Relaxed structures from a DFT study of the etch step *TiF2 + HF(g) → *TiF2-F + H (on 1 O) (HF splitting its H-F bond; once the site has reacted with 2 HF) on bare tetragonal SrTiO3(001), TiO2-ended

They can include metastable forms and reference structures, such as a clean host or a free molecule. Learned potentials proposed many of the starting structures, and made any amorphous part.

A slab (F2H2O64Sr16Ti24), relaxed in r2SCAN+rVV10 with the first 40 atoms held:
108
Lattice="11.0046 0 0 0 11.0046 0 0 0 22.5" pbc="T T F"
O 1.368 1.44 6.019
O 4.113 1.425 6.011
O 6.871 1.44 6.019
O 9.615 1.425 6.011
O 1.376 4.192 6.007
O 4.133 4.176 6
O 6.878 4.192 6.007
O 9.636 4.176 6
O 1.368 6.943 6.019
O 4.113 6.928 6.011
O 6.871 6.943 6.019
O 9.615 6.928 6.011
O 1.376 9.694 6.007
O 4.133 9.679 6
O 6.878 9.694 6.007
O 9.636 9.679 6
Ti 2.747 2.672 6.094
Ti 8.249 2.672 6.094
Ti 5.495 5.42 6.092
Ti 10.997 5.42 6.092
Ti 2.747 8.175 6.094
Ti 8.249 8.175 6.094
Ti 5.495 10.922 6.092
Ti 10.997 10.922 6.092
Sr -0.001 2.709 7.84
Sr 5.502 2.709 7.84
Sr 2.739 5.46 7.839
Sr 8.241 5.46 7.839
Sr -0.001 8.211 7.84
Sr 5.502 8.211 7.84
Sr 2.739 10.963 7.839
Sr 8.241 10.963 7.839
O 5.492 0.015 7.94
O 10.994 0.015 7.94
O 2.755 2.787 7.94
O 8.258 2.787 7.94
O 5.492 5.518 7.94
O 10.994 5.518 7.94
O 2.755 8.29 7.94
O 8.258 8.29 7.94
O 1.497 1.24 9.847
O 7.025 1.276 9.859
O 4.287 1.515 9.889
O 9.759 1.526 9.904
Ti 8.259 2.67 9.9
O 1.217 4.029 9.924
O 6.746 4.049 9.938
O 3.992 4.299 9.93
O 9.483 4.295 9.882
Ti 5.462 5.413 9.887
Ti 10.978 5.411 9.886
O 1.485 6.781 9.901
O 6.989 6.806 9.888
O 4.252 7.039 9.857
O 9.739 7.029 9.891
Ti 2.74 8.153 9.893
Ti 8.243 8.201 9.872
O 1.261 9.535 9.907
O 6.784 9.557 9.939
O 4.029 9.78 9.938
Ti 0.015 10.969 9.884
Ti 5.454 10.989 9.884
Ti 2.737 2.691 9.997
O 9.529 9.773 9.954
O 2.736 2.685 11.785
O 8.279 2.737 11.842
Sr 8.205 5.445 11.836
O 2.767 8.253 11.834
Sr 5.452 8.257 11.822
Sr 2.733 0.017 11.921
Sr 8.233 0.021 11.866
O 0.06 0.062 11.883
O 5.508 0.071 11.887
O 10.958 5.534 11.878
O 5.491 5.582 11.877
Sr 0.01 8.24 11.852
O 8.255 8.206 11.874
Sr 0.133 2.733 12.129
Sr 5.312 2.735 12.145
Sr 2.722 5.348 12.114
Ti 8.154 2.765 13.672
O 6.933 4.158 13.708
Ti 10.832 5.551 13.703
Ti 5.543 5.68 13.701
O 1.372 6.935 13.742
Ti 2.658 8.243 13.673
Ti 8.256 8.235 13.678
O 4.198 9.622 13.726
Ti 5.562 10.851 13.707
Ti 10.876 10.95 13.705
O 6.891 1.407 13.791
O 9.668 1.352 13.784
O 9.621 4.158 13.78
O 4.161 6.914 13.802
O 1.429 9.643 13.751
O 6.951 9.645 13.803
O 9.651 9.595 13.763
O 4.276 4.234 13.921
O 1.279 4.277 13.91
O 6.91 6.924 13.88
O 9.612 6.922 13.899
O 1.347 1.233 14.135
O 4.192 1.23 14.136
H 1.644 3.881 14.709
H 3.81 3.932 14.709
Ti 2.766 1.336 15.175
F 2.751 3.016 15.914
F 2.77 0.097 16.457

A slab (F2H2O64Sr16Ti24), relaxed in r2SCAN+rVV10 with the first 40 atoms held:
108
Lattice="11.0046 0 0 0 11.0046 0 0 0 22.5" pbc="T T F"
O 1.368 1.44 6.019
O 4.113 1.425 6.011
O 6.871 1.44 6.019
O 9.615 1.425 6.011
O 1.376 4.192 6.007
O 4.133 4.176 6
O 6.878 4.192 6.007
O 9.636 4.176 6
O 1.368 6.943 6.019
O 4.113 6.928 6.011
O 6.871 6.943 6.019
O 9.615 6.928 6.011
O 1.376 9.694 6.007
O 4.133 9.679 6
O 6.878 9.694 6.007
O 9.636 9.679 6
Ti 2.747 2.672 6.094
Ti 8.249 2.672 6.094
Ti 5.495 5.42 6.092
Ti 10.997 5.42 6.092
Ti 2.747 8.175 6.094
Ti 8.249 8.175 6.094
Ti 5.495 10.922 6.092
Ti 10.997 10.922 6.092
Sr -0.001 2.709 7.84
Sr 5.502 2.709 7.84
Sr 2.739 5.46 7.839
Sr 8.241 5.46 7.839
Sr -0.001 8.211 7.84
Sr 5.502 8.211 7.84
Sr 2.739 10.963 7.839
Sr 8.241 10.963 7.839
O 5.492 0.015 7.94
O 10.994 0.015 7.94
O 2.755 2.787 7.94
O 8.258 2.787 7.94
O 5.492 5.518 7.94
O 10.994 5.518 7.94
O 2.755 8.29 7.94
O 8.258 8.29 7.94
O 1.501 1.242 9.843
O 7.032 1.269 9.855
O 4.29 1.517 9.914
O 9.767 1.535 9.918
Ti 8.245 2.672 9.898
O 1.215 4.027 9.907
O 6.747 4.045 9.925
O 3.986 4.3 9.925
O 9.485 4.293 9.887
Ti 5.459 5.408 9.893
Ti 10.978 5.415 9.889
O 1.492 6.777 9.907
O 6.995 6.802 9.899
O 4.257 7.04 9.857
O 9.744 7.035 9.892
Ti 2.744 8.153 9.893
Ti 8.244 8.199 9.873
O 1.258 9.531 9.903
O 6.78 9.552 9.927
O 4.027 9.785 9.932
Ti 0.017 10.965 9.883
Ti 5.459 10.982 9.886
Ti 2.741 2.689 9.995
O 9.528 9.781 9.956
O 2.703 2.708 11.789
O 8.278 2.747 11.839
Sr 8.204 5.449 11.845
Sr 5.462 8.24 11.82
O 2.777 8.262 11.829
Sr 2.744 0.02 11.917
O 5.529 0.047 11.887
Sr 8.235 0.017 11.87
O 0.09 0.073 11.885
O 10.96 5.515 11.873
O 5.484 5.563 11.875
Sr 0.011 8.238 11.857
O 8.258 8.228 11.871
Sr 0.073 2.732 12.011
Sr 2.712 5.336 12.103
Sr 5.28 2.727 12.196
Ti 8.15 2.757 13.671
O 6.94 4.165 13.705
Ti 10.843 5.537 13.711
Ti 5.532 5.67 13.71
O 1.369 6.927 13.702
Ti 2.662 8.243 13.668
Ti 8.263 8.236 13.679
O 4.232 9.574 13.719
Ti 5.562 10.83 13.709
Ti 10.886 10.969 13.708
O 9.651 1.344 13.752
O 6.885 1.417 13.79
O 9.665 4.126 13.792
O 4.141 6.879 13.802
O 6.893 6.941 13.848
O 9.684 9.589 13.758
O 1.465 9.661 13.756
O 6.983 9.661 13.833
O 9.598 6.902 13.884
O 4.291 4.212 13.984
O 1.33 4.324 14.032
O 4.165 1.183 14.086
O 1.306 1.28 14.215
H 1.216 3.495 14.513
H 3.542 4.157 14.591
Ti 2.783 1.286 15.204
F 2.814 2.863 16.068
F 2.82 10.96 16.391

A slab (F2H2O64Sr16Ti24), relaxed in r2SCAN+rVV10 with the first 40 atoms held:
108
Lattice="11.0046 0 0 0 11.0046 0 0 0 22.5" pbc="T T F"
O 1.368 1.44 6.019
O 4.113 1.425 6.011
O 6.871 1.44 6.019
O 9.615 1.425 6.011
O 1.376 4.192 6.007
O 4.133 4.176 6
O 6.878 4.192 6.007
O 9.636 4.176 6
O 1.368 6.943 6.019
O 4.113 6.928 6.011
O 6.871 6.943 6.019
O 9.615 6.928 6.011
O 1.376 9.694 6.007
O 4.133 9.679 6
O 6.878 9.694 6.007
O 9.636 9.679 6
Ti 2.747 2.672 6.094
Ti 8.249 2.672 6.094
Ti 5.495 5.42 6.092
Ti 10.997 5.42 6.092
Ti 2.747 8.175 6.094
Ti 8.249 8.175 6.094
Ti 5.495 10.922 6.092
Ti 10.997 10.922 6.092
Sr -0.001 2.709 7.84
Sr 5.502 2.709 7.84
Sr 2.739 5.46 7.839
Sr 8.241 5.46 7.839
Sr -0.001 8.211 7.84
Sr 5.502 8.211 7.84
Sr 2.739 10.963 7.839
Sr 8.241 10.963 7.839
O 5.492 0.015 7.94
O 10.994 0.015 7.94
O 2.755 2.787 7.94
O 8.258 2.787 7.94
O 5.492 5.518 7.94
O 10.994 5.518 7.94
O 2.755 8.29 7.94
O 8.258 8.29 7.94
O 1.495 1.229 9.901
O 7.011 1.298 9.897
O 4.289 1.528 9.858
O 9.762 1.532 9.925
Ti 8.279 2.677 9.894
O 1.212 4.008 9.912
O 6.738 4.055 9.929
O 3.991 4.306 9.912
O 9.48 4.301 9.862
Ti 5.458 5.428 9.884
Ti 10.997 5.4 9.894
O 1.493 6.768 9.917
O 6.989 6.815 9.92
O 9.74 7.036 9.906
O 4.261 7.054 9.861
Ti 2.742 8.153 9.902
Ti 8.263 8.204 9.873
O 1.233 9.506 9.883
O 6.757 9.563 9.947
O 4 9.795 9.93
O 9.499 9.786 9.9
Ti 0.023 10.942 9.888
Ti 5.442 10.963 9.884
Ti 2.75 2.681 9.993
O 2.797 2.716 11.785
O 8.277 2.788 11.835
Sr 8.226 5.463 11.838
Sr 5.458 8.247 11.849
O 2.771 8.279 11.839
Sr 8.227 0.02 11.851
O 5.455 0.087 11.891
Sr 5.435 2.743 11.921
O 5.464 5.531 11.881
O 10.954 5.481 11.872
Sr 0.017 8.219 11.868
O 8.294 8.275 11.871
O 0.009 10.961 11.878
Sr 2.73 0.067 12.031
Sr 0.125 2.711 12.085
Sr 2.742 5.285 12.176
O 9.616 1.311 13.715
O 6.876 1.439 13.749
Ti 8.16 2.766 13.67
O 6.964 4.188 13.719
Ti 10.844 5.513 13.71
Ti 5.567 5.656 13.707
O 1.36 6.91 13.7
Ti 2.65 8.233 13.674
Ti 8.277 8.257 13.678
O 4.202 9.613 13.748
Ti 5.548 10.865 13.713
Ti 10.86 10.948 13.714
O 9.665 4.103 13.813
O 4.13 6.832 13.808
O 6.877 6.947 13.807
O 9.573 6.867 13.839
O 1.436 9.622 13.795
O 6.952 9.672 13.784
O 9.661 9.548 13.883
O 1.237 1.286 14.017
O 1.312 4.278 13.976
O 4.364 4.114 14.061
O 4.249 1.27 14.238
H 2.037 1.143 14.536
H 1.349 3.498 14.545
Ti 4.246 2.762 15.209
F 2.675 2.806 16.08
F 5.584 2.808 16.388

A slab (F3H3O64Sr16Ti24), relaxed in r2SCAN+rVV10 with the first 40 atoms held:
110
Lattice="11.0046 0 0 0 11.0046 0 0 0 25" pbc="T T F"
O 1.368 1.44 6.019
O 4.113 1.425 6.011
O 6.871 1.44 6.019
O 9.615 1.425 6.011
O 1.376 4.192 6.007
O 4.133 4.176 6
O 6.878 4.192 6.007
O 9.636 4.176 6
O 1.368 6.943 6.019
O 4.113 6.928 6.011
O 6.871 6.943 6.019
O 9.615 6.928 6.011
O 1.376 9.694 6.007
O 4.133 9.679 6
O 6.878 9.694 6.007
O 9.636 9.679 6
Ti 2.747 2.672 6.094
Ti 8.249 2.672 6.094
Ti 5.495 5.42 6.092
Ti 10.997 5.42 6.092
Ti 2.747 8.175 6.094
Ti 8.249 8.175 6.094
Ti 5.495 10.922 6.092
Ti 10.997 10.922 6.092
Sr -0.001 2.709 7.84
Sr 5.502 2.709 7.84
Sr 2.739 5.46 7.839
Sr 8.241 5.46 7.839
Sr -0.001 8.211 7.84
Sr 5.502 8.211 7.84
Sr 2.739 10.963 7.839
Sr 8.241 10.963 7.839
O 5.492 0.015 7.94
O 10.994 0.015 7.94
O 2.755 2.787 7.94
O 8.258 2.787 7.94
O 5.492 5.518 7.94
O 10.994 5.518 7.94
O 2.755 8.29 7.94
O 8.258 8.29 7.94
O 1.494 1.249 9.854
O 7.019 1.282 9.868
O 4.285 1.51 9.875
O 9.753 1.517 9.895
Ti 8.257 2.671 9.897
O 1.223 4.037 9.938
O 3.998 4.298 9.92
O 9.487 4.29 9.874
Ti 5.459 5.422 9.881
Ti 10.974 5.415 9.884
O 1.481 6.783 9.902
O 6.982 6.804 9.87
O 4.248 7.033 9.852
O 9.735 7.023 9.883
Ti 2.732 8.158 9.888
Ti 8.242 8.201 9.869
O 1.273 9.537 9.912
O 4.037 9.773 9.935
Ti 0.011 10.977 9.918
Ti 5.45 10.992 9.884
Ti 2.739 2.693 9.994
O 6.75 4.05 9.953
O 6.789 9.562 9.954
O 9.532 9.758 9.965
O 2.772 2.692 11.78
O 8.311 2.734 11.843
Sr 8.199 5.438 11.815
O 2.78 8.243 11.831
Sr 0.003 8.258 11.847
Sr 5.445 8.259 11.81
Sr 2.709 0.009 11.908
Sr 8.244 0.021 11.867
O 0.054 0.061 11.887
O 5.481 0.087 11.895
O 10.935 5.548 11.877
O 5.485 5.594 11.876
O 8.23 8.154 11.87
Sr 0.138 2.716 12.121
Sr 5.323 2.736 12.127
Sr 2.718 5.353 12.091
Ti 8.156 2.773 13.669
O 6.929 4.151 13.685
Ti 10.824 5.559 13.698
Ti 5.532 5.68 13.699
O 1.368 6.938 13.738
Ti 2.654 8.244 13.666
Ti 8.242 8.209 13.671
O 1.443 9.646 13.74
O 4.196 9.626 13.74
O 9.627 9.601 13.674
Ti 5.568 10.844 13.71
O 6.911 1.401 13.777
O 9.692 1.359 13.803
O 9.619 4.166 13.796
O 4.158 6.907 13.817
O 6.947 9.635 13.794
Ti 10.842 10.936 13.779
O 4.28 4.22 13.926
O 1.28 4.288 13.887
O 6.905 6.911 13.906
O 9.615 6.939 13.93
O 1.437 1.284 13.981
O 4.247 1.219 14.27
H 1.599 3.886 14.702
H 3.748 4.006 14.7
Ti 2.731 1.383 15.13
F 2.67 3.033 15.923
F 0.011 10.703 15.929
H 0.947 10.753 16.212
F 2.342 0.097 16.422

A slab (F3H3O64Sr16Ti24), relaxed in r2SCAN+rVV10 with the first 40 atoms held:
110
Lattice="11.0046 0 0 0 11.0046 0 0 0 25" pbc="T T F"
O 1.368 1.44 6.019
O 4.113 1.425 6.011
O 6.871 1.44 6.019
O 9.615 1.425 6.011
O 1.376 4.192 6.007
O 4.133 4.176 6
O 6.878 4.192 6.007
O 9.636 4.176 6
O 1.368 6.943 6.019
O 4.113 6.928 6.011
O 6.871 6.943 6.019
O 9.615 6.928 6.011
O 1.376 9.694 6.007
O 4.133 9.679 6
O 6.878 9.694 6.007
O 9.636 9.679 6
Ti 2.747 2.672 6.094
Ti 8.249 2.672 6.094
Ti 5.495 5.42 6.092
Ti 10.997 5.42 6.092
Ti 2.747 8.175 6.094
Ti 8.249 8.175 6.094
Ti 5.495 10.922 6.092
Ti 10.997 10.922 6.092
Sr -0.001 2.709 7.84
Sr 5.502 2.709 7.84
Sr 2.739 5.46 7.839
Sr 8.241 5.46 7.839
Sr -0.001 8.211 7.84
Sr 5.502 8.211 7.84
Sr 2.739 10.963 7.839
Sr 8.241 10.963 7.839
O 5.492 0.015 7.94
O 10.994 0.015 7.94
O 2.755 2.787 7.94
O 8.258 2.787 7.94
O 5.492 5.518 7.94
O 10.994 5.518 7.94
O 2.755 8.29 7.94
O 8.258 8.29 7.94
O 1.457 1.281 9.794
O 7.006 1.284 9.823
O 4.243 1.47 9.914
O 9.725 1.525 9.921
Ti 8.229 2.686 9.88
O 1.23 4.064 9.879
O 6.779 4.065 9.897
O 4.022 4.263 9.913
O 9.51 4.265 9.947
Ti 5.459 5.416 9.878
Ti 10.992 5.45 9.876
O 1.465 6.783 9.858
O 6.988 6.818 9.936
O 4.258 6.982 9.852
O 9.732 7.022 9.897
Ti 2.757 8.139 9.943
Ti 8.252 8.209 9.874
O 6.827 9.564 9.933
O 4.088 9.709 9.915
Ti 0.005 10.988 9.928
Ti 5.494 10.981 9.92
Ti 2.721 2.711 9.962
O 1.292 9.563 9.954
O 9.555 9.768 9.977
Sr 2.776 10.988 11.627
O 2.649 2.759 11.741
Sr 8.218 5.453 11.82
O 2.778 8.112 11.829
Sr 5.464 8.234 11.837
Sr 8.228 0.004 11.863
O 5.568 0.066 11.88
O 0.076 0.19 11.921
O 8.157 2.707 11.862
O 5.482 5.496 11.895
O 10.996 5.576 11.876
Sr 0.072 8.276 11.898
O 8.296 8.262 11.897
Sr 0.05 2.776 11.95
Sr 5.218 2.664 12.121
Sr 2.711 5.336 12.052
O 1.633 9.854 13.506
O 4.218 9.545 13.617
O 3.649 0.992 13.741
Ti 8.15 2.708 13.674
O 9.582 4.166 13.68
Ti 5.617 5.541 13.709
Ti 10.83 5.518 13.701
Ti 8.264 8.222 13.693
O 9.626 1.413 13.783
O 6.914 4.189 13.795
O 4.114 6.817 13.798
O 1.332 6.97 13.803
O 6.872 6.957 13.811
Ti 2.781 8.054 13.813
O 9.735 9.607 13.85
O 6.96 9.689 13.816
Ti 5.546 10.844 13.815
Ti 10.885 11.002 13.831
O 6.753 1.461 13.856
O 1.23 4.227 13.922
O 9.594 6.909 13.886
O 4.231 4.196 14.026
H 2.036 4.08 14.432
H 4.333 3.512 14.713
Ti 2.74 10.822 14.741
O 1.14 0.609 15.118
F 2.753 8.953 15.591
F 4.751 0.01 15.7
H 4.811 1.557 16.047
F 4.738 2.494 16.193

A slab (F3H3O64Sr16Ti24), relaxed in r2SCAN+rVV10 with the first 40 atoms held:
110
Lattice="11.0046 0 0 0 11.0046 0 0 0 25" pbc="T T F"
O 1.368 1.44 6.019
O 4.113 1.425 6.011
O 6.871 1.44 6.019
O 9.615 1.425 6.011
O 1.376 4.192 6.007
O 4.133 4.176 6
O 6.878 4.192 6.007
O 9.636 4.176 6
O 1.368 6.943 6.019
O 4.113 6.928 6.011
O 6.871 6.943 6.019
O 9.615 6.928 6.011
O 1.376 9.694 6.007
O 4.133 9.679 6
O 6.878 9.694 6.007
O 9.636 9.679 6
Ti 2.747 2.672 6.094
Ti 8.249 2.672 6.094
Ti 5.495 5.42 6.092
Ti 10.997 5.42 6.092
Ti 2.747 8.175 6.094
Ti 8.249 8.175 6.094
Ti 5.495 10.922 6.092
Ti 10.997 10.922 6.092
Sr -0.001 2.709 7.84
Sr 5.502 2.709 7.84
Sr 2.739 5.46 7.839
Sr 8.241 5.46 7.839
Sr -0.001 8.211 7.84
Sr 5.502 8.211 7.84
Sr 2.739 10.963 7.839
Sr 8.241 10.963 7.839
O 5.492 0.015 7.94
O 10.994 0.015 7.94
O 2.755 2.787 7.94
O 8.258 2.787 7.94
O 5.492 5.518 7.94
O 10.994 5.518 7.94
O 2.755 8.29 7.94
O 8.258 8.29 7.94
O 7.029 1.271 9.828
O 1.482 1.254 9.854
O 4.27 1.519 9.905
O 9.754 1.532 9.934
Ti 8.24 2.675 9.888
O 1.218 4.039 9.9
O 6.753 4.047 9.909
O 3.992 4.3 9.92
O 9.491 4.277 9.934
Ti 5.47 5.41 9.892
Ti 10.984 5.433 9.877
O 1.486 6.785 9.887
O 6.991 6.797 9.894
O 4.253 7.032 9.864
O 9.744 7.02 9.868
Ti 2.761 8.161 9.882
Ti 8.234 8.21 9.862
O 1.263 9.542 9.904
O 6.801 9.537 9.943
Ti 0.021 10.973 9.877
Ti 2.75 2.702 9.983
O 4.026 9.764 9.966
O 9.534 9.771 9.958
Ti 5.464 11.002 9.993
Sr 8.194 0.001 11.833
O 2.694 2.735 11.776
Sr 8.214 5.487 11.826
O 2.737 8.208 11.84
Sr 0.009 8.266 11.799
Sr 5.481 8.263 11.822
Sr 2.77 0.024 11.897
O 0.067 0.056 11.889
O 5.558 0.089 11.885
O 8.159 2.694 11.862
O 5.494 5.55 11.877
O 10.98 5.557 11.871
O 8.303 8.172 11.865
Sr 0.12 2.73 11.981
Sr 2.739 5.332 12.077
Sr 5.293 2.673 12.168
O 9.522 1.274 13.724
Ti 8.292 2.889 13.662
O 9.697 4.055 13.726
Ti 10.927 5.632 13.694
Ti 5.527 5.659 13.712
O 1.3 6.933 13.746
Ti 8.259 8.227 13.67
Ti 2.667 8.257 13.661
O 4.236 9.45 13.7
O 1.492 9.675 13.747
O 7.01 9.69 13.69
Ti 10.842 10.965 13.7
O 6.988 4.207 13.751
O 4.076 6.796 13.806
O 6.838 6.991 13.847
O 9.711 9.521 13.785
O 3.999 1.085 13.914
O 9.532 6.809 13.903
O 4.364 4.133 14.002
O 1.322 4.316 14.01
Ti 5.502 10.705 14.022
O 6.72 1.551 14.097
O 1.179 1.318 14.214
H 1.202 3.492 14.496
H 3.597 4.073 14.588
H 6.19 2.014 14.762
Ti 2.706 1.204 15.14
F 5.49 10.815 15.812
F 2.866 2.772 16.006
F 2.593 10.868 16.301

A slab (F3H3O64Sr16Ti24), relaxed in r2SCAN+rVV10 with the first 40 atoms held:
110
Lattice="11.0046 0 0 0 11.0046 0 0 0 25" pbc="T T F"
O 1.368 1.44 6.019
O 4.113 1.425 6.011
O 6.871 1.44 6.019
O 9.615 1.425 6.011
O 1.376 4.192 6.007
O 4.133 4.176 6
O 6.878 4.192 6.007
O 9.636 4.176 6
O 1.368 6.943 6.019
O 4.113 6.928 6.011
O 6.871 6.943 6.019
O 9.615 6.928 6.011
O 1.376 9.694 6.007
O 4.133 9.679 6
O 6.878 9.694 6.007
O 9.636 9.679 6
Ti 2.747 2.672 6.094
Ti 8.249 2.672 6.094
Ti 5.495 5.42 6.092
Ti 10.997 5.42 6.092
Ti 2.747 8.175 6.094
Ti 8.249 8.175 6.094
Ti 5.495 10.922 6.092
Ti 10.997 10.922 6.092
Sr -0.001 2.709 7.84
Sr 5.502 2.709 7.84
Sr 2.739 5.46 7.839
Sr 8.241 5.46 7.839
Sr -0.001 8.211 7.84
Sr 5.502 8.211 7.84
Sr 2.739 10.963 7.839
Sr 8.241 10.963 7.839
O 5.492 0.015 7.94
O 10.994 0.015 7.94
O 2.755 2.787 7.94
O 8.258 2.787 7.94
O 5.492 5.518 7.94
O 10.994 5.518 7.94
O 2.755 8.29 7.94
O 8.258 8.29 7.94
O 1.488 1.249 9.834
O 7.023 1.269 9.841
O 4.275 1.512 9.912
O 9.754 1.524 9.926
Ti 8.24 2.68 9.893
O 1.217 4.034 9.897
O 6.747 4.044 9.922
O 3.992 4.298 9.934
O 9.49 4.28 9.905
Ti 5.467 5.417 9.894
Ti 10.977 5.435 9.883
O 1.493 6.778 9.898
O 6.999 6.795 9.883
O 4.259 7.037 9.857
O 9.753 7.024 9.87
Ti 2.757 8.159 9.887
Ti 8.24 8.202 9.869
O 1.267 9.538 9.902
O 6.798 9.546 9.95
O 4.031 9.772 9.938
Ti 0.025 10.971 9.882
Ti 5.457 10.999 9.921
Ti 2.731 2.707 9.992
O 9.541 9.768 9.971
Sr 8.233 0.024 11.845
O 2.67 2.712 11.782
O 8.228 2.723 11.84
O 2.751 8.23 11.829
Sr 0.037 8.257 11.832
Sr 5.478 8.277 11.843
Sr 2.772 0.037 11.903
O 0.104 0.078 11.897
O 5.513 0.058 11.889
Sr 8.222 5.458 11.851
O 10.957 5.519 11.871
O 5.487 5.579 11.872
O 8.29 8.15 11.866
Sr 0.057 2.752 11.979
Sr 2.722 5.354 12.078
Sr 5.295 2.725 12.171
O 9.596 1.297 13.737
Ti 8.235 2.846 13.669
O 6.901 4.146 13.71
Ti 10.955 5.64 13.71
Ti 5.519 5.657 13.706
O 1.31 6.878 13.724
Ti 8.27 8.196 13.668
Ti 2.769 8.339 13.662
O 4.165 9.544 13.697
O 6.958 9.626 13.701
Ti 10.859 10.948 13.711
O 6.811 1.369 13.83
O 9.617 4.059 13.76
O 4.097 6.845 13.815
O 1.431 9.636 13.768
O 9.666 9.551 13.759
Ti 5.685 10.924 13.786
O 4.261 4.194 13.945
O 9.55 6.832 13.918
O 6.86 6.94 13.868
O 4.033 1.175 13.954
O 1.268 4.247 14.038
O 1.217 1.247 14.368
H 1.055 3.435 14.513
H 3.489 4.167 14.525
Ti 2.785 1.307 15.172
F 5.501 10.66 15.918
F 2.889 2.847 16.083
H 4.557 10.66 16.193
F 3.166 10.936 16.377

A slab (F2H2O64Sr16Ti24), relaxed in r2SCAN+rVV10 with the first 40 atoms held:
108
Lattice="11.0046 0 0 0 11.0046 0 0 0 25" pbc="T T F"
O 1.368 1.44 6.019
O 4.113 1.425 6.011
O 6.871 1.44 6.019
O 9.615 1.425 6.011
O 1.376 4.192 6.007
O 4.133 4.176 6
O 6.878 4.192 6.007
O 9.636 4.176 6
O 1.368 6.943 6.019
O 4.113 6.928 6.011
O 6.871 6.943 6.019
O 9.615 6.928 6.011
O 1.376 9.694 6.007
O 4.133 9.679 6
O 6.878 9.694 6.007
O 9.636 9.679 6
Ti 2.747 2.672 6.094
Ti 8.249 2.672 6.094
Ti 5.495 5.42 6.092
Ti 10.997 5.42 6.092
Ti 2.747 8.175 6.094
Ti 8.249 8.175 6.094
Ti 5.495 10.922 6.092
Ti 10.997 10.922 6.092
Sr -0.001 2.709 7.84
Sr 5.502 2.709 7.84
Sr 2.739 5.46 7.839
Sr 8.241 5.46 7.839
Sr -0.001 8.211 7.84
Sr 5.502 8.211 7.84
Sr 2.739 10.963 7.839
Sr 8.241 10.963 7.839
O 5.492 0.015 7.94
O 10.994 0.015 7.94
O 2.755 2.787 7.94
O 8.258 2.787 7.94
O 5.492 5.518 7.94
O 10.994 5.518 7.94
O 2.755 8.29 7.94
O 8.258 8.29 7.94
O 1.453 1.286 9.797
O 7.006 1.285 9.817
O 1.244 4.069 9.841
O 4.258 6.973 9.847
O 4.234 1.469 9.946
O 9.723 1.506 9.906
Ti 8.197 2.696 9.875
O 6.805 4.074 9.886
O 4.033 4.254 9.929
Ti 5.451 5.423 9.884
Ti 10.996 5.456 9.871
O 1.466 6.783 9.86
O 6.995 6.819 9.923
O 9.734 7.005 9.929
Ti 2.751 8.15 9.939
Ti 8.238 8.214 9.872
O 1.302 9.561 9.943
O 6.84 9.564 9.925
O 4.096 9.704 9.917
Ti 5.487 10.995 9.948
Ti 10.994 10.991 9.914
Ti 2.712 2.717 9.971
O 9.534 4.247 9.953
O 9.568 9.752 9.979
Sr 2.761 10.973 11.622
O 2.587 2.792 11.755
Sr 10.982 2.768 11.83
Sr 8.228 5.454 11.814
O 2.779 8.114 11.82
Sr 5.468 8.242 11.823
Sr 8.217 0.002 11.869
O 5.591 0.054 11.881
O 0.082 0.184 11.914
O 8.206 2.705 11.857
O 0.046 5.507 11.889
O 5.511 5.535 11.884
Sr 0.07 8.274 11.888
O 8.273 8.273 11.9
Sr 2.706 5.359 12.033
Sr 5.13 2.631 12.257
O 1.642 9.861 13.521
O 4.224 9.536 13.569
O 3.666 0.99 13.71
Ti 8.15 2.699 13.669
O 9.655 4.134 13.73
Ti 10.847 5.513 13.715
Ti 5.627 5.563 13.703
Ti 8.273 8.229 13.694
Ti 10.9 0.005 13.815
O 9.649 1.411 13.783
O 6.937 4.194 13.753
O 4.109 6.818 13.815
O 1.328 6.981 13.765
O 6.864 6.973 13.836
Ti 2.781 8.063 13.808
O 9.747 9.605 13.841
O 6.785 1.454 13.854
O 9.582 6.891 13.853
O 6.969 9.69 13.855
Ti 5.54 10.814 13.869
O 4.287 4.199 14.022
O 1.358 4.369 14.179
H 3.427 4.267 14.461
H 1.224 3.496 14.569
Ti 2.768 10.844 14.743
O 1.176 0.677 15.08
F 2.756 8.948 15.578
F 4.695 10.904 15.656
